Relaxed structures: Pnma SrSnO3(001) on I-42d CuGaSe2(110)

2 cells of SrSnO3(001) on 2 of CuGaSe2(110), with [010] along [1-10]; the film is strained by −2.1% and −3.5% in the plane and +2.2% along its normal. The learned potential PET-MAD placed the film on the substrate, for up to three pairs of terminations. DFT then relaxed up to 6 Å on each side of the interface, with the rest of the substrate held and the rest of the film rigid, and the same atoms of each slab alone.

The interface (24 Cu, 24 Ga, 84 O, 48 Se, 28 Sn and 28 Sr atoms), relaxed in r2SCAN+rVV10:
236
Lattice="4.6083 6.4309 0 -8.9742 6.4309 0 0 0 57.6" pbc="T T F"
Se -3.401 2.473 7.009
Se -5.584 8.904 7.009
Se -7.938 5.701 7.351
Se -1.146 5.7 7.351
Ga -5.898 6.819 7.93
Ga 0.893 6.819 7.93
Cu -1.494 3.41 7.955
Cu -3.676 9.841 7.955
Cu -6.474 9.459 9.151
Cu 0.317 9.459 9.151
Ga -2.25 6.434 9.349
Ga 4.541 6.435 9.349
Se 0.098 2.423 9.364
Se -4.485 5.522 9.359
Se 2.306 5.522 9.359
Se -2.085 8.853 9.364
Ga -1.067 3.226 11.319
Se -7.863 5.647 11.339
Se -1.071 5.647 11.339
Cu -5.586 6.423 11.305
Cu 1.205 6.423 11.305
Se -5.537 8.832 11.295
Se 1.254 8.832 11.295
Ga -3.25 9.657 11.319
Cu 0 0 13.298
Se 0.021 2.399 13.313
Ga -4.487 3.215 13.298
Ga 2.304 3.215 13.298
Se -4.448 5.639 13.283
Se 2.343 5.639 13.283
Cu -2.183 6.431 13.298
Se -2.161 8.83 13.313
Se -3.356 2.424 15.291
Cu -1.091 3.215 15.276
Se -1.07 5.615 15.261
Ga -5.579 6.431 15.276
Ga 1.213 6.431 15.276
Se -5.539 8.855 15.291
Cu -3.274 9.646 15.276
Se -3.253 12.045 15.261
Se 0.039 2.424 17.238
Se -2.144 8.855 17.238
Ga 0 0 17.254
Cu -4.487 3.215 17.254
Cu 2.304 3.215 17.254
Se -4.466 5.615 17.269
Se 2.326 5.615 17.269
Ga -2.183 6.431 17.254
Ga -1.091 3.215 19.232
Se -7.843 5.639 19.247
Se -1.052 5.639 19.247
Cu -5.579 6.431 19.232
Cu 1.213 6.431 19.232
Se -5.557 8.83 19.216
Se 1.234 8.83 19.216
Ga -3.274 9.646 19.232
Cu 0 0 21.209
Se 0.021 2.399 21.225
Ga -4.487 3.215 21.209
Ga 2.304 3.215 21.209
Se -4.448 5.639 21.194
Se 2.343 5.639 21.194
Cu -2.183 6.431 21.209
Se -2.161 8.83 21.225
Se -3.356 2.424 23.203
Cu -1.091 3.215 23.187
Se -1.07 5.615 23.172
Ga -5.579 6.431 23.187
Ga 1.213 6.431 23.187
Se -5.539 8.855 23.203
Cu -3.274 9.646 23.187
Se -3.253 12.045 23.172
Se 0.064 2.419 25.1
Se -2.123 8.859 25.133
Cu -4.476 3.231 25.169
Se -4.477 5.62 25.193
Se 2.325 5.598 25.184
Ga -2.187 6.429 25.177
Cu -6.652 9.638 25.179
Ga -4.365 12.852 25.18
Ga -1.067 3.229 27.068
Cu 1.179 6.365 27.149
Se -5.514 8.779 27.115
Se 1.276 8.761 27.082
Ga -3.26 9.659 27.107
Se -1.103 5.65 27.201
Cu -5.61 6.364 27.187
Se -3.291 12.077 27.215
Se 0.119 2.393 28.979
Ga 0.148 9.602 29.01
Ga -6.56 9.787 29.013
Se -4.51 5.559 29.15
Se -2.185 8.866 29.12
Se 2.161 5.702 29.225
Cu 4.426 6.418 29.226
Cu -2.301 6.45 29.245
O 0.856 8.982 30.654
O -5.782 9.232 30.657
O -1.132 5.913 30.833
O -3.517 12.109 30.841
Sr -1.432 3.533 31.39
Sr -6.05 6.801 31.473
O 0.873 1.878 31.848
Sr 0.858 6.746 31.921
Sr -3.619 9.925 31.856
Sn -0.308 0.267 32.081
Sn -4.788 3.513 32.115
Sn 1.971 3.509 32.121
Sn -2.473 6.67 32.08
O -3.392 4.902 32.173
O -1.56 8.486 32.29
O 2.973 5.209 32.431
O -1.622 1.536 32.981
O 0.361 4.309 33.03
O -6.08 4.775 33.013
O -4.102 7.516 32.967
O -3.97 2.863 33.808
O -1.676 6.134 33.846
O -8.384 6.233 33.818
O -6.204 9.191 33.777
O -3.544 9.891 34.429
O 1.027 6.611 34.483
Sn -2.554 1.865 34.832
Sn -7.045 5.106 34.833
Sn -0.256 5.111 34.842
Sn -4.724 8.301 34.828
Sr 0.749 1.958 34.927
Sr -3.694 5.121 34.88
Sr 3.243 5.026 34.982
Sr -1.262 8.26 34.989
O -1.411 3.487 35.218
O -5.832 6.67 35.244
O 1.131 4.358 36.159
O 3.194 7.236 36.164
O -3.344 7.608 36.168
O -1.32 10.444 36.168
O -1.039 6.019 36.505
O 0.922 8.763 36.5
O -5.526 9.234 36.505
O -3.565 11.979 36.5
O 0.908 1.833 37.371
O -3.579 5.049 37.371
Sn -0.286 0.256 37.795
Sn -4.773 3.471 37.795
Sr -1.464 3.531 37.796
Sn 2.017 3.471 37.795
Sr 1.014 6.626 37.794
Sr -5.951 6.747 37.796
Sn -2.47 6.687 37.795
Sr -3.473 9.841 37.794
O 3.128 5.108 38.219
O -1.359 8.324 38.219
O -1.375 1.392 39.09
O 0.586 4.139 39.085
O -5.862 4.608 39.09
O -3.901 7.354 39.085
O -3.616 3 39.422
O -1.656 5.746 39.427
O -8.103 6.216 39.422
O -6.143 8.962 39.427
O 0.884 6.716 40.294
O -3.603 9.932 40.294
Sn -2.53 1.863 40.719
Sr 0.779 1.923 40.716
Sr 3.257 5.018 40.72
Sn -7.017 5.078 40.719
Sr -3.708 5.138 40.716
Sn -0.226 5.079 40.719
Sr -1.23 8.233 40.72
Sn -4.713 8.294 40.719
O -1.334 3.44 41.141
O -5.821 6.655 41.141
O 1.206 4.411 42.008
O 3.168 7.156 42.012
O -3.281 7.627 42.008
O -1.319 10.372 42.012
O 0.922 8.763 42.346
O -3.565 11.979 42.346
O -1.039 6.019 42.351
O -5.526 9.234 42.351
O 0.908 1.833 43.217
O -3.579 5.049 43.217
Sn -0.286 0.256 43.641
Sn -4.773 3.471 43.641
Sr -1.464 3.531 43.642
Sn 2.017 3.471 43.641
Sr 1.014 6.626 43.64
Sr -5.951 6.747 43.642
Sn -2.47 6.687 43.641
Sr -3.473 9.841 43.64
O 3.128 5.108 44.065
O -1.359 8.324 44.065
O -1.375 1.392 44.935
O 0.586 4.139 44.93
O -5.862 4.608 44.935
O -3.901 7.354 44.93
O -3.616 3 45.268
O -1.656 5.746 45.273
O -8.103 6.216 45.268
O -6.143 8.962 45.273
O 0.874 6.724 46.131
O -3.614 9.939 46.131
Sr 3.287 4.995 46.482
Sr -1.2 8.211 46.482
Sn -2.534 1.858 46.584
Sr 0.791 1.914 46.554
Sn -7.021 5.074 46.584
Sr -3.696 5.13 46.554
Sn -0.223 5.084 46.583
Sn -4.71 8.299 46.583
O -1.337 3.442 47.014
O -5.824 6.657 47.014
O 1.285 4.271 47.659
O 3.326 7.122 47.661
O -3.202 7.486 47.659
O -1.161 10.338 47.661
O -0.96 5.97 48.318
O 0.993 8.703 48.314
O -5.447 9.186 48.318
O -3.494 11.918 48.314
O 1.108 1.689 49.287
O -3.379 4.905 49.287
Sn 1.989 3.573 49.399
Sn 4.216 6.683 49.4
Sn -2.498 6.788 49.399
Sn -0.271 9.899 49.4
Sr -1.351 3.454 49.525
Sr -5.838 6.669 49.525
Sr 0.935 6.681 49.957
Sr -3.552 9.896 49.957
O 3.406 4.91 50.066
O -1.081 8.126 50.066
O -1.579 1.295 50.537
O 0.621 4.36 50.537
O -6.066 4.51 50.537
O -3.866 7.575 50.537

The strained slab of Pnma SrSnO3(001) alone (84 O, 28 Sn and 28 Sr atoms), relaxed in r2SCAN+rVV10:
140
Lattice="4.6083 6.4309 0 -8.9742 6.4309 0 0 0 33.6" pbc="T T F"
O -1.061 5.781 6.987
O 1.126 8.833 6.986
O -5.548 8.996 6.987
O -3.361 12.049 6.986
O 0.658 1.992 7.479
O -3.829 5.208 7.479
Sr -1.388 3.459 7.551
Sr -5.875 6.674 7.551
Sr 0.916 6.674 7.985
Sr -3.571 9.89 7.985
Sn -0.174 0.23 8.121
Sn 2.059 3.347 8.123
Sn -4.661 3.446 8.121
Sn -2.428 6.562 8.123
O 2.945 5.22 8.239
O -1.542 8.435 8.239
O -1.439 1.425 9.2
O 0.521 4.161 9.2
O -5.926 4.64 9.2
O -3.966 7.376 9.2
O -3.776 3.005 9.86
O -1.725 5.867 9.862
O -8.263 6.22 9.86
O -6.212 9.083 9.862
O 0.9 6.686 10.505
O -3.587 9.901 10.505
Sn -2.516 1.841 10.93
Sn -0.219 5.047 10.931
Sn -7.004 5.057 10.93
Sn -4.706 8.263 10.931
Sr 0.758 1.921 11.035
Sr 3.254 5 10.97
Sr -3.729 5.136 11.035
Sr -1.233 8.216 10.97
O -1.317 3.408 11.38
O -5.804 6.623 11.38
O 1.203 4.381 12.243
O 3.177 7.142 12.246
O -3.284 7.597 12.243
O -1.31 10.357 12.246
O -1.019 5.985 12.591
O 0.942 8.73 12.586
O -5.506 9.201 12.591
O -3.545 11.945 12.586
O 0.927 1.8 13.457
O -3.56 5.015 13.457
Sn -0.266 0.222 13.881
Sn -4.753 3.437 13.881
Sn 2.037 3.438 13.881
Sr -1.444 3.498 13.882
Sr 1.033 6.592 13.88
Sr -5.931 6.713 13.882
Sn -2.45 6.653 13.881
Sr -3.454 9.808 13.88
O 3.148 5.075 14.305
O -1.339 8.29 14.305
O -1.356 1.359 15.175
O 0.605 4.105 15.17
O -5.843 4.574 15.175
O -3.882 7.321 15.17
O -3.597 2.967 15.508
O -1.636 5.713 15.513
O -8.084 6.182 15.508
O -6.123 8.928 15.513
O 0.904 6.683 16.38
O -3.583 9.898 16.38
Sn -2.51 1.829 16.804
Sr 0.799 1.889 16.802
Sn -6.997 5.045 16.804
Sn -0.206 5.045 16.805
Sr 3.277 4.984 16.806
Sr -3.688 5.105 16.802
Sr -1.21 8.2 16.806
Sn -4.693 8.261 16.805
O -1.315 3.406 17.227
O -5.802 6.622 17.227
O 1.225 4.378 18.094
O 3.188 7.123 18.097
O -3.262 7.593 18.094
O -1.299 10.338 18.097
O -1.019 5.985 18.437
O 0.942 8.73 18.431
O -5.506 9.201 18.437
O -3.545 11.945 18.431
O 0.927 1.8 19.302
O -3.56 5.015 19.302
Sn -0.266 0.222 19.727
Sn -4.753 3.437 19.727
Sn 2.037 3.438 19.727
Sr -1.444 3.498 19.728
Sr 1.033 6.592 19.726
Sr -5.931 6.713 19.728
Sn -2.45 6.653 19.727
Sr -3.454 9.808 19.726
O 3.148 5.075 20.15
O -1.339 8.29 20.15
O -1.356 1.359 21.021
O 0.605 4.105 21.016
O -5.843 4.574 21.021
O -3.882 7.321 21.016
O -3.597 2.967 21.354
O -1.636 5.713 21.359
O -8.084 6.182 21.354
O -6.123 8.928 21.359
O 0.893 6.69 22.216
O -3.594 9.906 22.216
Sr 0.811 1.881 22.639
Sr 3.306 4.962 22.567
Sr -3.676 5.096 22.639
Sr -1.181 8.177 22.567
Sn -2.514 1.825 22.67
Sn -7.002 5.04 22.67
Sn -0.204 5.05 22.669
Sn -4.691 8.266 22.669
O -1.318 3.408 23.099
O -5.805 6.624 23.099
O 1.304 4.237 23.744
O 3.346 7.089 23.747
O -3.183 7.453 23.744
O -1.141 10.304 23.747
O -0.94 5.937 24.404
O 1.013 8.669 24.4
O -5.427 9.152 24.404
O -3.474 11.884 24.4
O 1.127 1.656 25.373
O -3.36 4.871 25.373
Sn 2.008 3.539 25.484
Sn 4.236 6.65 25.486
Sn -2.479 6.754 25.484
Sn -0.251 9.865 25.486
Sr -1.331 3.42 25.611
Sr -5.818 6.636 25.611
Sr 0.955 6.647 26.043
Sr -3.532 9.863 26.043
O 3.425 4.877 26.152
O -1.062 8.092 26.152
O -1.559 1.261 26.623
O 0.64 4.326 26.623
O -6.047 4.476 26.623
O -3.847 7.542 26.623

The interface (24 Cu, 24 Ga, 84 O, 48 Se, 28 Sn and 28 Sr atoms), relaxed in r2SCAN+rVV10:
236
Lattice="4.6083 6.4309 0 -8.9742 6.4309 0 0 0 57.6" pbc="T T F"
Se -3.401 2.473 6.955
Se -5.584 8.904 6.955
Se -7.938 5.701 7.296
Se -1.146 5.7 7.296
Cu -1.494 3.41 7.9
Ga -5.898 6.819 7.875
Ga 0.893 6.819 7.875
Cu -3.676 9.841 7.9
Cu -6.474 9.459 9.096
Cu 0.317 9.459 9.096
Se 0.098 2.423 9.309
Se -4.485 5.522 9.305
Se 2.306 5.522 9.305
Ga -2.25 6.434 9.294
Ga 4.541 6.435 9.294
Se -2.085 8.853 9.309
Cu -5.586 6.423 11.25
Cu 1.205 6.423 11.25
Se -5.537 8.832 11.24
Se 1.254 8.832 11.24
Ga -1.067 3.226 11.264
Se -7.863 5.647 11.284
Se -1.071 5.647 11.284
Ga -3.25 9.657 11.264
Cu 0 0 13.243
Ga -4.487 3.215 13.243
Ga 2.304 3.215 13.243
Se -4.448 5.639 13.228
Se 2.343 5.639 13.228
Cu -2.183 6.431 13.243
Se 0.021 2.399 13.258
Se -2.161 8.83 13.258
Se -3.356 2.424 15.236
Cu -1.091 3.215 15.221
Se -1.07 5.615 15.206
Ga -5.579 6.431 15.221
Ga 1.213 6.431 15.221
Se -5.539 8.855 15.236
Cu -3.274 9.646 15.221
Se -3.253 12.045 15.206
Ga 0 0 17.199
Se 0.039 2.424 17.183
Cu -4.487 3.215 17.199
Cu 2.304 3.215 17.199
Se -4.466 5.615 17.214
Se 2.326 5.615 17.214
Ga -2.183 6.431 17.199
Se -2.144 8.855 17.183
Ga -1.091 3.215 19.177
Se -7.843 5.639 19.192
Se -1.052 5.639 19.192
Cu -5.579 6.431 19.177
Cu 1.213 6.431 19.177
Se -5.557 8.83 19.161
Se 1.234 8.83 19.161
Ga -3.274 9.646 19.177
Se -4.448 5.639 21.139
Se 2.343 5.639 21.139
Cu 0 0 21.154
Se 0.021 2.399 21.17
Ga -4.487 3.215 21.154
Ga 2.304 3.215 21.154
Cu -2.183 6.431 21.154
Se -2.161 8.83 21.17
Se -3.356 2.424 23.148
Cu -1.091 3.215 23.132
Se -1.07 5.615 23.117
Ga -5.579 6.431 23.132
Ga 1.213 6.431 23.132
Se -5.539 8.855 23.148
Cu -3.274 9.646 23.132
Se -3.253 12.045 23.117
Se 0.115 2.437 25.005
Cu -4.56 3.296 25.041
Ga -0.013 0.019 25.102
Se 2.338 5.54 25.106
Ga -2.161 6.431 25.142
Se -2.165 8.845 25.058
Se -4.466 5.67 25.158
Cu -6.557 9.55 25.25
Ga -1.107 3.194 26.941
Se 1.257 8.773 26.861
Se -7.748 5.644 27.004
Cu 1.137 6.387 26.99
Ga -3.274 9.67 27.05
Se -1.15 5.624 27.229
Cu -5.493 6.495 27.187
Se -5.563 8.913 27.361
Se 0.023 2.301 28.808
Se -2.1 8.817 28.94
Ga 0.273 9.412 28.929
Se 2.406 6.074 29.024
Cu -2.679 6.493 29.048
Cu -4.183 12.648 29.023
Ga 1.916 3.744 29.067
Se -4.742 5.297 29.132
O 0.952 8.893 30.593
O -3.453 12.163 30.755
O 1.87 3.602 30.956
O -2.68 6.81 31.065
O -1.008 3.205 31.579
Sn 2.463 7.945 31.731
Sn -6.592 4.827 31.777
O -5.554 6.551 31.832
Sr -3.139 4.618 31.936
Sn 0.352 4.559 32.022
Sr -7.645 7.87 32.025
Sr -0.799 7.918 32.035
Sn -4.08 7.814 32.062
O -3.046 9.529 32.13
Sr -5.229 11.17 32.058
O 1.301 6.296 32.216
O -5.251 4.06 33.243
O -5.497 8.804 33.204
O -0.792 0.845 33.314
O -1.112 5.395 33.255
O -3.033 2.403 33.373
O -7.523 5.544 33.481
O 1.047 3.726 33.684
O -3.438 7.07 33.788
O -0.896 7.952 34.481
O -5.449 11.217 34.509
Sr -1.004 3.051 34.839
Sr -5.474 6.259 34.845
Sr 1.457 6.276 34.821
Sr -3.023 9.504 34.809
Sn 0.32 9.493 34.846
Sn -1.974 6.289 34.901
Sn -6.446 9.516 34.895
Sn -4.171 12.713 34.877
O -3.126 4.652 35.244
O -7.555 7.853 35.225
O -0.554 5.633 36.168
O 1.387 8.38 36.186
O -5.029 8.863 36.167
O -3.128 11.591 36.225
O 1.689 4.029 36.496
O 3.65 6.774 36.49
O -2.798 7.245 36.496
O -0.837 9.989 36.49
O -0.852 3.059 37.361
O -5.339 6.275 37.361
Sn -2.045 1.481 37.786
Sn -6.533 4.697 37.786
Sn 0.258 4.697 37.786
Sr -3.223 4.757 37.787
Sn -4.229 7.912 37.786
Sr -0.746 7.852 37.785
Sr -7.71 7.973 37.787
Sr -5.233 11.067 37.785
O 1.369 6.334 38.209
O -3.118 9.55 38.209
O -3.135 2.618 39.08
O -1.174 5.365 39.075
O -7.622 5.834 39.08
O -5.661 8.58 39.075
O -0.889 1.011 39.413
O 1.072 3.757 39.417
O -5.376 4.226 39.413
O -3.415 6.972 39.417
O -0.875 7.942 40.285
O -5.362 11.158 40.285
Sn -4.289 3.089 40.709
Sr -0.98 3.149 40.707
Sr 1.498 6.244 40.711
Sn -8.776 6.304 40.709
Sn -1.985 6.305 40.709
Sr -5.467 6.364 40.707
Sn -6.472 9.52 40.709
Sr -2.989 9.459 40.711
O -3.094 4.666 41.131
O -7.581 7.881 41.131
O -0.554 5.637 41.999
O 1.409 8.382 42.002
O -5.041 8.853 41.999
O -3.078 11.598 42.002
O 1.689 4.029 42.341
O 3.65 6.774 42.336
O -2.798 7.245 42.341
O -0.837 9.989 42.336
O -0.852 3.059 43.207
O -5.339 6.275 43.207
Sn -2.045 1.481 43.632
Sn -6.533 4.697 43.632
Sn 0.258 4.697 43.632
Sr -3.223 4.757 43.633
Sn -4.229 7.912 43.632
Sr -0.746 7.852 43.63
Sr -7.71 7.973 43.633
Sr -5.233 11.067 43.63
O 1.369 6.334 44.055
O -3.118 9.55 44.055
O -3.135 2.618 44.926
O -1.174 5.365 44.921
O -7.622 5.834 44.926
O -5.661 8.58 44.921
O -0.889 1.011 45.258
O 1.072 3.757 45.263
O -5.376 4.226 45.258
O -3.415 6.972 45.263
O -0.81 7.887 46.103
O -5.297 11.103 46.103
Sr 1.467 6.313 46.494
Sr -3.02 9.528 46.494
Sn -4.287 3.076 46.564
Sr -0.968 3.145 46.562
Sn -8.774 6.291 46.564
Sn -1.998 6.326 46.572
Sr -5.455 6.361 46.562
Sn -6.486 9.541 46.572
O -3.148 4.702 46.997
O -7.635 7.918 46.997
O -0.511 5.505 47.642
O -4.998 8.721 47.642
O 3.417 6.716 47.904
O -1.071 9.931 47.904
O 1.332 8.53 48.132
O -3.155 11.745 48.132
O 1.728 3.99 48.374
O -2.759 7.206 48.374
O -0.842 3.064 49.179
O -5.329 6.28 49.179
Sn 0.174 4.854 49.404
Sn 2.756 7.746 49.45
Sn -4.313 8.069 49.404
Sn -1.731 10.961 49.45
Sr -3.101 4.702 49.505
Sr -7.588 7.918 49.505
Sr -0.753 7.934 49.802
Sr -5.24 11.15 49.802
O 1.368 6.396 49.997
O -3.119 9.611 49.997
O -0.493 0.557 50.649
O -4.98 3.772 50.649
O -1.199 5.602 50.567
O -5.686 8.817 50.567

The strained slab of Pnma SrSnO3(001) alone (84 O, 28 Sn and 28 Sr atoms), relaxed in r2SCAN+rVV10:
140
Lattice="4.6083 6.4309 0 -8.9742 6.4309 0 0 0 33.6" pbc="T T F"
O 1.712 3.789 6.927
O -2.775 7.004 6.927
O 1.041 8.828 6.889
O -3.447 12.044 6.889
O -0.887 3.047 7.534
O -5.375 6.263 7.534
Sr -3.188 4.687 7.652
Sr -7.675 7.903 7.65
Sr -0.861 7.911 7.996
Sr -5.348 11.126 7.997
Sn -2.208 1.627 8.059
Sn 0.348 4.551 8.085
Sn -6.696 4.842 8.059
Sn -4.139 7.766 8.085
O 1.372 6.313 8.305
O -3.116 9.529 8.304
O -1.214 5.406 9.135
O -5.701 8.621 9.135
O -0.704 0.796 9.247
O -5.192 4.011 9.245
O -2.871 2.422 9.737
O -7.358 5.635 9.738
O 1.014 3.889 9.843
O -3.473 7.104 9.842
O -0.876 7.926 10.512
O -5.363 11.141 10.512
Sn -2 6.289 10.917
Sr 1.455 6.281 10.936
Sn -6.487 9.505 10.917
Sr -3.032 9.497 10.936
Sn 0.302 9.514 10.937
Sn -4.185 12.729 10.937
Sr -0.936 3.106 11.014
Sr -5.424 6.322 11.014
O -3.185 4.707 11.358
O -7.671 7.922 11.358
O -0.592 5.593 12.188
O -5.079 8.809 12.188
O 1.292 8.389 12.346
O -3.195 11.604 12.347
O 1.657 4.03 12.573
O 3.619 6.774 12.567
O -2.83 7.246 12.573
O -0.868 9.99 12.567
O -0.883 3.06 13.438
O -5.37 6.275 13.438
Sn 0.227 4.698 13.863
Sr -3.254 4.758 13.864
Sn -4.26 7.913 13.863
Sr -0.777 7.853 13.862
Sn 2.532 7.913 13.863
Sr -7.741 7.974 13.864
Sr -5.264 11.068 13.862
Sn -1.955 11.129 13.863
O 1.338 6.335 14.286
O -3.149 9.55 14.286
O -3.166 2.619 15.157
O -1.205 5.366 15.152
O -7.653 5.835 15.157
O -5.692 8.581 15.152
O -0.92 1.012 15.49
O 1.041 3.758 15.495
O -5.407 4.227 15.49
O -3.446 6.973 15.495
O -0.906 7.943 16.361
O -5.393 11.158 16.361
Sr -1.011 3.15 16.784
Sr 1.467 6.245 16.788
Sn -2.016 6.306 16.786
Sr -5.498 6.365 16.784
Sn -6.503 9.521 16.786
Sr -3.02 9.46 16.788
Sn 0.288 9.52 16.786
Sn -4.199 12.736 16.786
O -3.125 4.667 17.208
O -7.612 7.882 17.208
O -0.585 5.638 18.076
O 1.378 8.383 18.079
O -5.072 8.854 18.076
O -3.109 11.598 18.079
O 1.657 4.03 18.418
O 3.619 6.774 18.413
O -2.83 7.246 18.418
O -0.868 9.99 18.413
O -0.883 3.06 19.284
O -5.37 6.275 19.284
Sn 0.227 4.698 19.709
Sr -3.254 4.758 19.709
Sn -4.26 7.913 19.709
Sr -0.777 7.853 19.707
Sn 2.532 7.913 19.709
Sr -7.741 7.974 19.709
Sr -5.264 11.068 19.707
Sn -1.955 11.129 19.709
O 1.338 6.335 20.132
O -3.149 9.55 20.132
O -3.166 2.619 21.003
O -1.205 5.366 20.998
O -7.653 5.835 21.003
O -5.692 8.581 20.998
O -0.92 1.012 21.335
O 1.041 3.758 21.34
O -5.407 4.227 21.335
O -3.446 6.973 21.34
O -0.841 7.888 22.18
O -5.328 11.103 22.18
Sr -0.999 3.146 22.639
Sn -2.03 6.327 22.649
Sr 1.436 6.314 22.571
Sr -5.486 6.361 22.639
Sn -6.517 9.542 22.649
Sr -3.051 9.529 22.571
Sn 0.291 9.508 22.641
Sn -4.196 12.723 22.641
O -3.179 4.703 23.073
O -7.666 7.918 23.073
O -0.542 5.506 23.718
O -5.029 8.721 23.718
O 3.385 6.716 23.981
O -1.102 9.932 23.981
O 1.301 8.53 24.209
O -3.186 11.746 24.209
O 1.697 3.991 24.451
O -2.79 7.207 24.451
O -0.873 3.065 25.256
O -5.361 6.281 25.256
Sn 0.143 4.854 25.482
Sn 2.725 7.746 25.527
Sn -4.344 8.07 25.482
Sn -1.762 10.962 25.527
Sr -3.132 4.703 25.581
Sr -7.619 7.918 25.581
Sr -0.784 7.935 25.879
Sr -5.271 11.151 25.879
O 1.337 6.396 26.074
O -3.15 9.612 26.074
O -1.23 5.603 26.644
O -5.717 8.818 26.644
O -0.524 0.557 26.726
O -5.011 3.773 26.726
